Relaxed structures from a DFT study of Pb on Ir's site at the intrinsic stacking fault on (111) in Ir (Fm-3m)

They can include metastable forms and reference structures, such as a clean host or a free molecule. Learned potentials proposed many of the starting structures, and made any amorphous part.

A guest at one site (Ir131Pb), relaxed in r2SCAN:
132
Lattice="8.1569 -4.7094 0 0 9.4187 0 0 0 24.4309" pbc="T T T"
Ir 5.436 -3.138 2.207
Ir 1.359 -0.785 2.209
Ir 4.08 -0.786 2.21
Ir 6.795 -0.784 2.207
Ir 0 1.57 2.209
Ir 2.719 1.57 2.209
Ir 5.44 1.572 2.207
Ir 1.359 3.926 2.21
Ir 4.081 3.925 2.207
Ir 6.796 3.924 2.21
Ir 0.001 6.277 2.207
Ir 2.718 6.277 2.207
Ir 6.798 -3.925 4.42
Ir 2.719 -1.569 4.42
Ir 5.44 -1.571 4.429
Ir 1.359 0.785 4.428
Ir 4.078 0.784 4.42
Ir 6.797 0.785 4.422
Ir 0.001 3.139 4.42
Ir 2.718 3.139 4.42
Ir 5.436 3.138 4.429
Ir 1.359 5.497 4.429
Ir 4.078 5.494 4.422
Ir -0.001 7.85 4.42
Ir 6.783 -2.346 6.627
Ir 2.721 -0.001 6.645
Ir 5.436 0.004 6.644
Ir 8.155 -0.004 6.644
Ir 1.359 2.357 6.645
Ir 4.093 2.363 6.627
Ir 6.802 2.355 6.644
Ir 2.721 4.705 6.644
Ir 5.44 4.713 6.644
Ir 8.155 4.708 6.645
Ir 1.359 7.047 6.627
Ir 4.074 7.064 6.644
Ir 8.127 -3.122 8.818
Ir 2.749 1.587 8.818
Ir 1.359 8.599 8.818
Ir 5.435 -3.136 8.855
Ir 4.07 -0.78 8.867
Ir 6.793 -0.784 8.855
Ir 5.441 1.574 8.855
Ir 1.359 3.915 8.867
Ir 4.083 3.925 8.855
Ir 6.805 3.929 8.867
Ir 0.002 6.274 8.855
Ir 2.717 6.274 8.855
Ir 5.445 -1.574 11.086
Ir 8.132 -1.507 11.085
Pb 1.359 0.785 11.118
Ir 4.145 0.776 11.085
Ir 6.797 0.785 11.083
Ir 5.431 3.135 11.086
Ir 8.115 3.086 11.085
Ir 2.744 3.202 11.085
Ir 1.359 5.503 11.086
Ir 4.078 5.494 11.083
Ir 6.731 5.485 11.085
Ir 2.76 7.796 11.085
Ir 4.068 -0.779 13.341
Ir 6.799 -0.778 13.349
Ir 5.443 1.565 13.349
Ir 8.15 1.568 13.349
Ir 1.359 3.912 13.341
Ir 4.077 3.931 13.349
Ir 6.808 3.931 13.341
Ir 2.726 6.277 13.349
Ir 5.433 6.274 13.349
Ir 8.104 -3.109 13.386
Ir 2.771 1.6 13.386
Ir 1.359 8.573 13.386
Ir 2.726 -1.57 15.57
Ir 5.438 -1.57 15.564
Ir 1.359 0.785 15.551
Ir 4.083 0.779 15.57
Ir 6.797 0.785 15.566
Ir 0.003 3.146 15.57
Ir 2.716 3.146 15.57
Ir 5.438 3.139 15.564
Ir 8.15 3.139 15.57
Ir 1.359 5.495 15.564
Ir 4.078 5.494 15.566
Ir 6.793 5.488 15.57
Ir 4.079 -2.355 17.776
Ir 6.795 -2.353 17.776
Ir 0.001 0 17.771
Ir 2.718 0 17.771
Ir 5.438 0 17.776
Ir 1.359 2.354 17.771
Ir 4.081 2.356 17.776
Ir 6.797 2.355 17.776
Ir 0 4.71 17.776
Ir 2.719 4.71 17.776
Ir 5.438 4.709 17.776
Ir 1.359 7.061 17.776
Ir 5.439 -3.14 19.994
Ir 1.359 -0.784 19.993
Ir 4.079 -0.785 19.994
Ir 6.798 -0.785 19.994
Ir 0.001 1.569 19.993
Ir 2.718 1.569 19.993
Ir 5.437 1.569 19.994
Ir 1.359 3.925 19.994
Ir 4.077 3.924 19.994
Ir 6.797 3.924 19.994
Ir 0 6.28 19.994
Ir 2.719 6.28 19.994
Ir 6.797 -3.925 22.209
Ir 2.719 -1.57 22.209
Ir 5.437 -1.569 22.21
Ir 1.359 0.785 22.209
Ir 4.079 0.784 22.209
Ir 6.797 0.785 22.207
Ir 0 3.14 22.209
Ir 2.719 3.14 22.209
Ir 5.439 3.14 22.21
Ir 1.359 5.493 22.21
Ir 4.078 5.494 22.207
Ir 0 7.849 22.209
Ir 4.078 -2.354 24.425
Ir 6.797 -2.355 24.424
Ir 0.002 0.001 24.422
Ir 2.717 0.001 24.422
Ir 5.438 0 24.425
Ir 1.359 2.353 24.422
Ir 4.078 2.355 24.424
Ir 6.797 2.355 24.425
Ir 0 4.709 24.425
Ir 2.719 4.709 24.425
Ir 5.438 4.709 24.425
Ir 1.359 7.064 24.424

A guest at one site (Ir131Pb), relaxed in r2SCAN:
132
Lattice="8.1569 -4.7094 0 0 9.4187 0 0 0 24.4309" pbc="T T T"
Ir 5.438 -3.14 2.205
Ir 1.358 -0.785 2.2
Ir 4.08 -0.785 2.2
Ir 6.799 -0.786 2.21
Ir -0.001 1.569 2.2
Ir 2.719 1.57 2.206
Ir 5.439 1.569 2.2
Ir 1.36 3.926 2.2
Ir 4.078 3.926 2.2
Ir 6.795 3.923 2.21
Ir 0 6.279 2.205
Ir 2.719 6.282 2.21
Ir 6.799 -3.922 4.425
Ir 5.435 -1.57 4.425
Ir 8.146 -1.563 4.405
Ir 1.357 0.784 4.417
Ir 4.081 0.784 4.417
Ir 6.796 0.788 4.425
Ir 2.719 3.142 4.417
Ir 5.449 3.146 4.405
Ir 1.358 5.491 4.425
Ir 4.08 5.491 4.425
Ir 0.003 7.849 4.425
Ir 2.719 7.836 4.405
Ir 6.792 -2.351 6.646
Ir 2.719 -0.042 6.592
Ir 8.151 0.003 6.646
Ir 1.323 2.376 6.592
Ir 4.115 2.376 6.592
Ir 6.803 2.358 6.646
Ir 5.444 4.713 6.646
Ir 1.36 7.058 6.646
Ir 4.078 7.058 6.646
Ir 0.007 0.004 6.657
Ir 5.431 0.004 6.657
Ir 2.719 4.701 6.657
Ir 5.438 -3.14 8.868
Ir 8.1 -3.138 8.873
Ir 4.105 -0.835 8.873
Ir 6.797 -0.785 8.874
Pb 2.719 1.57 8.88
Ir 5.494 1.572 8.873
Ir 6.797 3.925 8.874
Ir 1.329 3.972 8.873
Ir 4.108 3.972 8.873
Ir 0 6.279 8.868
Ir 2.719 6.279 8.874
Ir 1.333 8.584 8.873
Ir 6.793 -3.921 11.096
Ir 2.719 -1.557 11.093
Ir 5.438 -1.575 11.096
Ir 6.802 0.788 11.096
Ir 0.011 3.133 11.093
Ir 5.427 3.133 11.093
Ir 1.355 5.497 11.096
Ir 4.083 5.497 11.096
Ir 0 7.843 11.096
Ir 1.314 0.759 11.155
Ir 4.124 0.759 11.155
Ir 2.719 3.192 11.155
Ir 5.438 -3.14 13.344
Ir 6.797 -0.785 13.347
Ir 2.719 1.57 13.338
Ir 6.798 3.925 13.347
Ir 0 6.279 13.344
Ir 2.719 6.279 13.347
Ir 8.149 -3.135 13.356
Ir 4.079 -0.794 13.356
Ir 5.446 1.574 13.356
Ir 1.352 3.929 13.356
Ir 4.086 3.929 13.356
Ir 1.359 8.625 13.356
Ir 6.798 -3.923 15.557
Ir 5.437 -1.57 15.557
Ir 8.155 -1.569 15.565
Ir 1.361 0.786 15.559
Ir 4.077 0.786 15.559
Ir 6.797 0.786 15.557
Ir 2.719 3.138 15.559
Ir 5.439 3.14 15.565
Ir 1.359 5.493 15.557
Ir 4.079 5.493 15.557
Ir 0.001 7.849 15.557
Ir 2.719 7.847 15.565
Ir 4.079 -2.354 17.77
Ir 6.798 -2.356 17.77
Ir -0.001 0 17.768
Ir 2.719 0 17.769
Ir 5.439 0 17.768
Ir 1.359 2.355 17.769
Ir 4.078 2.355 17.769
Ir 6.797 2.354 17.77
Ir 0.001 4.709 17.77
Ir 2.719 4.71 17.768
Ir 5.437 4.709 17.77
Ir 1.359 7.065 17.77
Ir 5.438 -3.14 19.987
Ir 1.36 -0.785 19.989
Ir 4.078 -0.785 19.989
Ir 6.797 -0.784 19.99
Ir 0 1.57 19.989
Ir 2.719 1.57 19.989
Ir 5.438 1.57 19.989
Ir 1.359 3.924 19.989
Ir 4.079 3.924 19.989
Ir 6.798 3.925 19.99
Ir 0 6.279 19.987
Ir 2.719 6.278 19.99
Ir 6.798 -3.924 22.205
Ir 2.719 -1.57 22.205
Ir 5.437 -1.569 22.205
Ir 1.36 0.785 22.201
Ir 4.078 0.785 22.201
Ir 6.797 0.785 22.205
Ir 0 3.14 22.205
Ir 2.719 3.139 22.201
Ir 5.438 3.14 22.205
Ir 1.359 5.493 22.205
Ir 4.078 5.493 22.205
Ir 0.001 7.849 22.205
Ir 6.796 -2.354 24.419
Ir 0 0 24.421
Ir 2.719 0.001 24.419
Ir 5.438 0 24.421
Ir 8.155 0.001 24.419
Ir 1.36 2.354 24.419
Ir 4.078 2.354 24.419
Ir 6.799 2.356 24.419
Ir 2.719 4.709 24.421
Ir 5.439 4.71 24.419
Ir 1.36 7.062 24.419
Ir 4.078 7.062 24.419

A guest at one site (Ir131Pb), relaxed in r2SCAN:
132
Lattice="8.1569 -4.7094 0 0 9.4187 0 0 0 24.4309" pbc="T T T"
Ir 5.427 -3.133 2.185
Ir 1.362 -0.786 2.197
Ir 4.077 -0.781 2.206
Ir 6.795 -0.788 2.206
Ir 0 1.573 2.197
Ir 2.73 1.576 2.185
Ir 5.442 1.569 2.206
Ir 1.362 3.921 2.206
Ir 4.08 3.928 2.206
Ir 6.795 3.923 2.197
Ir 0 6.266 2.185
Ir 2.715 6.278 2.206
Ir 6.763 -3.904 4.368
Ir 2.713 -1.567 4.433
Ir 5.434 -1.567 4.424
Ir 1.394 0.805 4.368
Ir 4.083 0.787 4.424
Ir 6.797 0.78 4.424
Ir 0 3.133 4.433
Ir 2.723 3.142 4.424
Ir 5.443 3.143 4.433
Ir 1.36 5.489 4.424
Ir 4.074 5.497 4.424
Ir 0 7.809 4.368
Ir 4.078 -2.354 6.659
Ir 6.767 -2.303 6.66
Pb 0 0 6.651
Ir 2.779 0 6.66
Ir 5.438 0 6.659
Ir 6.768 2.303 6.66
Ir 1.389 2.406 6.66
Ir 4.079 2.355 6.659
Ir 0 4.709 6.659
Ir 2.719 4.709 6.659
Ir 5.378 4.71 6.66
Ir 1.389 7.012 6.66
Ir 5.443 -3.143 8.876
Ir 1.39 -0.802 8.942
Ir 4.084 -0.789 8.885
Ir 6.798 -0.779 8.885
Ir 0 1.605 8.942
Ir 2.714 1.567 8.876
Ir 5.432 1.567 8.885
Ir 1.359 3.931 8.885
Ir 4.073 3.921 8.885
Ir 6.767 3.907 8.942
Ir 0 6.285 8.876
Ir 2.725 6.277 8.885
Ir 6.793 -3.922 11.11
Ir 2.731 -1.577 11.12
Ir 5.443 -1.569 11.096
Ir 1.364 0.788 11.11
Ir 4.077 0.78 11.096
Ir 6.794 0.789 11.096
Ir 2.714 3.141 11.096
Ir 5.426 3.133 11.12
Ir 0 3.154 11.12
Ir 1.363 5.498 11.096
Ir 4.08 5.489 11.096
Ir 0 7.843 11.11
Ir 5.436 -3.138 13.346
Ir 1.362 -0.786 13.346
Ir 4.078 -0.785 13.344
Ir 6.798 -0.785 13.344
Ir 0 1.573 13.346
Ir 2.721 1.571 13.346
Ir 5.438 1.571 13.344
Ir 1.359 3.924 13.344
Ir 4.079 3.924 13.344
Ir 6.795 3.923 13.346
Ir 0 6.277 13.346
Ir 2.719 6.28 13.344
Ir 6.798 -3.925 15.553
Ir 2.72 -1.571 15.555
Ir 5.439 -1.57 15.552
Ir 1.359 0.785 15.553
Ir 4.078 0.783 15.552
Ir 6.796 0.786 15.552
Ir 0 3.141 15.555
Ir 2.717 3.14 15.552
Ir 5.437 3.139 15.555
Ir 1.36 5.496 15.552
Ir 4.079 5.493 15.552
Ir 0 7.849 15.553
Ir 4.078 -2.354 17.766
Ir 6.797 -2.355 17.765
Ir 0 0 17.763
Ir 2.719 0 17.765
Ir 5.438 0 17.762
Ir 1.36 2.355 17.765
Ir 4.079 2.355 17.766
Ir 6.798 2.355 17.765
Ir 0 4.708 17.766
Ir 2.719 4.709 17.762
Ir 5.438 4.71 17.765
Ir 1.359 7.064 17.765
Ir 5.438 -3.14 19.984
Ir 1.359 -0.784 19.981
Ir 4.079 -0.785 19.984
Ir 6.797 -0.785 19.984
Ir 0 1.569 19.981
Ir 2.719 1.57 19.984
Ir 5.438 1.57 19.984
Ir 1.36 3.924 19.984
Ir 4.078 3.925 19.984
Ir 6.798 3.925 19.981
Ir 0 6.279 19.984
Ir 2.719 6.279 19.984
Ir 6.798 -3.925 22.2
Ir 2.718 -1.569 22.2
Ir 5.436 -1.569 22.199
Ir 1.359 0.785 22.2
Ir 4.08 0.786 22.199
Ir 6.798 0.783 22.199
Ir 0 3.139 22.2
Ir 2.721 3.14 22.199
Ir 5.439 3.14 22.2
Ir 1.359 5.492 22.199
Ir 4.077 5.496 22.199
Ir 0 7.85 22.2
Ir 4.08 -2.355 24.421
Ir 6.798 -2.354 24.411
Ir 0 0 24.417
Ir 2.719 -0.001 24.411
Ir 5.438 0 24.416
Ir 1.359 2.355 24.411
Ir 4.077 2.354 24.421
Ir 6.796 2.355 24.411
Ir 0 4.711 24.421
Ir 2.719 4.709 24.416
Ir 5.438 4.708 24.411
Ir 1.36 7.064 24.411

A guest at one site (Ir131Pb), relaxed in r2SCAN:
132
Lattice="8.1569 -4.7094 0 0 9.4187 0 0 0 24.4309" pbc="T T T"
Ir 5.438 -3.14 2.215
Ir 8.097 -3.139 2.215
Ir 4.108 -0.836 2.215
Ir 6.798 -0.785 2.216
Pb 2.719 1.57 2.218
Ir 5.497 1.57 2.215
Ir 6.797 3.924 2.216
Ir 1.33 3.976 2.215
Ir 4.108 3.976 2.215
Ir 0 6.279 2.215
Ir 2.719 6.279 2.216
Ir 1.33 8.582 2.215
Ir 2.719 -1.562 4.437
Ir 5.443 -1.573 4.446
Ir 6.803 0.783 4.446
Ir 0.007 3.136 4.437
Ir 5.431 3.136 4.437
Ir 8.152 3.136 4.446
Ir 1.359 5.5 4.446
Ir 4.079 5.5 4.446
Ir 6.792 5.492 4.446
Ir 1.325 0.765 4.502
Ir 4.113 0.765 4.502
Ir 2.719 3.18 4.502
Ir 4.081 -2.351 6.669
Ir 6.799 -2.359 6.669
Ir 2.719 -0.003 6.677
Ir 5.449 -0.007 6.69
Ir 1.357 2.356 6.677
Ir 4.081 2.356 6.677
Ir 6.795 2.351 6.669
Ir 0.005 4.71 6.669
Ir 2.719 4.723 6.69
Ir 5.433 4.71 6.669
Ir 8.145 4.703 6.69
Ir 1.357 7.068 6.669
Ir 5.438 -3.14 8.884
Ir 1.36 -0.785 8.89
Ir 4.078 -0.785 8.89
Ir 6.797 -0.784 8.879
Ir 0 1.571 8.89
Ir 2.719 1.57 8.883
Ir 5.438 1.571 8.89
Ir 1.359 3.924 8.89
Ir 4.079 3.924 8.89
Ir 6.798 3.925 8.879
Ir 0 6.279 8.884
Ir 2.719 6.278 8.879
Ir 2.719 -1.568 11.093
Ir 5.44 -1.571 11.095
Ir 1.359 0.785 11.094
Ir 4.078 0.785 11.094
Ir 6.799 0.784 11.095
Ir 0.001 3.139 11.093
Ir 2.719 3.14 11.094
Ir 5.436 3.139 11.093
Ir 8.155 3.138 11.095
Ir 1.36 5.497 11.095
Ir 4.078 5.497 11.095
Ir 6.795 5.493 11.095
Ir 5.438 -3.14 13.333
Ir 1.358 -0.785 13.335
Ir 4.08 -0.785 13.335
Ir 6.797 -0.785 13.337
Ir -0.001 1.569 13.335
Ir 2.719 1.57 13.333
Ir 5.439 1.569 13.335
Ir 1.36 3.926 13.335
Ir 4.078 3.926 13.335
Ir 6.798 3.925 13.337
Ir 0 6.279 13.333
Ir 2.719 6.279 13.337
Ir 6.797 -3.925 15.546
Ir 2.719 -1.571 15.544
Ir 5.438 -1.57 15.546
Ir 1.361 0.786 15.541
Ir 4.077 0.786 15.541
Ir 6.798 0.784 15.546
Ir -0.001 3.14 15.544
Ir 2.719 3.138 15.541
Ir 5.439 3.14 15.544
Ir 1.36 5.495 15.546
Ir 4.078 5.495 15.546
Ir -0.001 7.849 15.546
Ir 6.796 -2.353 17.755
Ir 0.001 0.001 17.757
Ir 2.719 0 17.755
Ir 5.437 0.001 17.757
Ir 8.155 0 17.755
Ir 1.36 2.355 17.755
Ir 4.078 2.355 17.755
Ir 6.799 2.356 17.755
Ir 2.719 4.708 17.757
Ir 5.44 4.71 17.755
Ir 1.36 7.062 17.755
Ir 4.078 7.062 17.755
Ir 5.438 -3.14 19.976
Ir 1.359 -0.785 19.971
Ir 4.079 -0.785 19.971
Ir 6.799 -0.786 19.982
Ir 0 1.569 19.971
Ir 2.719 1.57 19.978
Ir 5.438 1.569 19.971
Ir 1.36 3.925 19.971
Ir 4.078 3.925 19.971
Ir 6.796 3.924 19.982
Ir 0 6.279 19.976
Ir 2.719 6.281 19.982
Ir 6.8 -3.92 22.197
Ir 5.433 -1.57 22.197
Ir 8.145 -1.563 22.175
Ir 1.357 0.784 22.189
Ir 4.08 0.784 22.189
Ir 6.795 0.789 22.197
Ir 2.719 3.142 22.189
Ir 5.45 3.146 22.175
Ir 1.357 5.49 22.197
Ir 4.081 5.49 22.197
Ir 0.005 7.849 22.197
Ir 2.719 7.835 22.175
Ir 6.793 -2.352 24.414
Ir 0.007 0.004 24.424
Ir 2.719 -0.039 24.361
Ir 5.431 0.004 24.424
Ir 8.153 0.003 24.414
Ir 1.326 2.374 24.361
Ir 4.112 2.374 24.361
Ir 6.802 2.357 24.414
Ir 2.719 4.701 24.424
Ir 5.442 4.712 24.414
Ir 1.359 7.059 24.414
Ir 4.079 7.059 24.414

A guest at one site (Ir131Pb), relaxed in r2SCAN:
132
Lattice="8.1569 -4.7094 0 0 9.4187 0 0 0 24.4309" pbc="T T T"
Ir 5.445 -3.144 2.217
Ir 4.083 -0.788 2.227
Ir 6.798 -0.78 2.227
Ir 2.712 1.566 2.217
Ir 5.433 1.567 2.227
Ir 1.359 3.93 2.227
Ir 4.074 3.922 2.227
Ir 0 6.287 2.217
Ir 2.724 6.277 2.227
Ir 1.392 -0.804 2.282
Ir 0 1.608 2.282
Ir 6.765 3.906 2.282
Ir 5.442 -1.57 4.444
Ir 4.076 0.781 4.444
Ir 6.795 0.788 4.444
Ir 2.715 3.14 4.444
Ir 1.362 5.498 4.444
Ir 4.08 5.491 4.444
Ir 6.795 -3.923 4.453
Ir 2.732 -1.577 4.466
Ir 1.362 0.786 4.453
Ir 5.425 3.132 4.466
Ir 0 3.154 4.466
Ir 0 7.846 4.453
Ir 4.076 -2.353 6.663
Ir 6.797 -2.355 6.674
Ir 0 0 6.667
Ir 2.719 0 6.674
Ir 5.438 0 6.669
Ir 1.36 2.355 6.674
Ir 4.081 2.356 6.663
Ir 6.797 2.354 6.674
Ir 0 4.707 6.663
Ir 2.719 4.709 6.669
Ir 5.438 4.71 6.674
Ir 1.359 7.064 6.674
Ir 5.437 -3.139 8.879
Ir 1.359 -0.785 8.881
Ir 4.08 -0.786 8.882
Ir 6.798 -0.783 8.882
Ir 0 1.569 8.881
Ir 2.719 1.57 8.879
Ir 5.436 1.569 8.882
Ir 1.359 3.927 8.882
Ir 4.077 3.923 8.882
Ir 6.798 3.925 8.881
Ir 0 6.279 8.879
Ir 2.721 6.278 8.882
Ir 6.799 -3.925 11.092
Ir 2.718 -1.569 11.09
Ir 5.438 -1.57 11.089
Ir 1.358 0.784 11.092
Ir 4.078 0.785 11.089
Ir 6.797 0.785 11.089
Ir 0 3.139 11.09
Ir 2.719 3.139 11.089
Ir 5.439 3.14 11.09
Ir 1.36 5.495 11.089
Ir 4.079 5.494 11.089
Ir 0 7.85 11.092
Ir 5.439 -3.14 13.331
Ir 1.358 -0.784 13.329
Ir 4.078 -0.785 13.332
Ir 6.797 -0.785 13.332
Ir 0 1.568 13.329
Ir 2.718 1.569 13.331
Ir 5.438 1.57 13.332
Ir 1.36 3.924 13.332
Ir 4.079 3.925 13.332
Ir 6.799 3.925 13.329
Ir 0 6.28 13.331
Ir 2.719 6.279 13.332
Ir 6.798 -3.925 15.54
Ir 2.719 -1.57 15.542
Ir 5.436 -1.569 15.539
Ir 1.359 0.785 15.54
Ir 4.08 0.786 15.539
Ir 6.798 0.783 15.539
Ir 0 3.14 15.542
Ir 2.721 3.14 15.539
Ir 5.437 3.139 15.542
Ir 1.359 5.492 15.539
Ir 4.077 5.496 15.539
Ir 0 7.849 15.54
Ir 6.797 -2.354 17.747
Ir 2.719 0 17.747
Ir 1.359 2.355 17.747
Ir 6.797 2.355 17.747
Ir 5.438 4.709 17.747
Ir 1.36 7.064 17.747
Ir 4.081 -2.356 17.758
Ir 0 0 17.754
Ir 5.438 0 17.752
Ir 4.076 2.353 17.758
Ir 0 4.712 17.758
Ir 2.719 4.709 17.752
Ir 5.425 -3.132 19.955
Ir 1.362 -0.786 19.968
Ir 4.076 -0.781 19.977
Ir 6.795 -0.788 19.977
Ir 0 1.573 19.968
Ir 2.732 1.577 19.955
Ir 5.442 1.57 19.977
Ir 1.362 3.921 19.977
Ir 4.08 3.928 19.977
Ir 6.795 3.923 19.968
Ir 0 6.264 19.955
Ir 2.715 6.279 19.977
Ir 6.765 -3.906 22.139
Ir 1.392 0.804 22.139
Ir 0 7.811 22.139
Ir 2.712 -1.566 22.205
Ir 5.433 -1.567 22.195
Ir 4.083 0.788 22.195
Ir 6.798 0.78 22.195
Ir 0 3.132 22.205
Ir 2.724 3.142 22.195
Ir 5.445 3.144 22.205
Ir 1.359 5.489 22.195
Ir 4.074 5.497 22.195
Ir 4.078 -2.355 24.426
Ir 6.768 -2.303 24.426
Pb 0 0 24.426
Ir 2.778 0 24.426
Ir 5.438 0 24.426
Ir 6.768 2.303 24.426
Ir 1.389 2.406 24.426
Ir 4.078 2.355 24.426
Ir 0 4.709 24.426
Ir 2.719 4.709 24.426
Ir 5.378 4.709 24.426
Ir 1.389 7.012 24.426
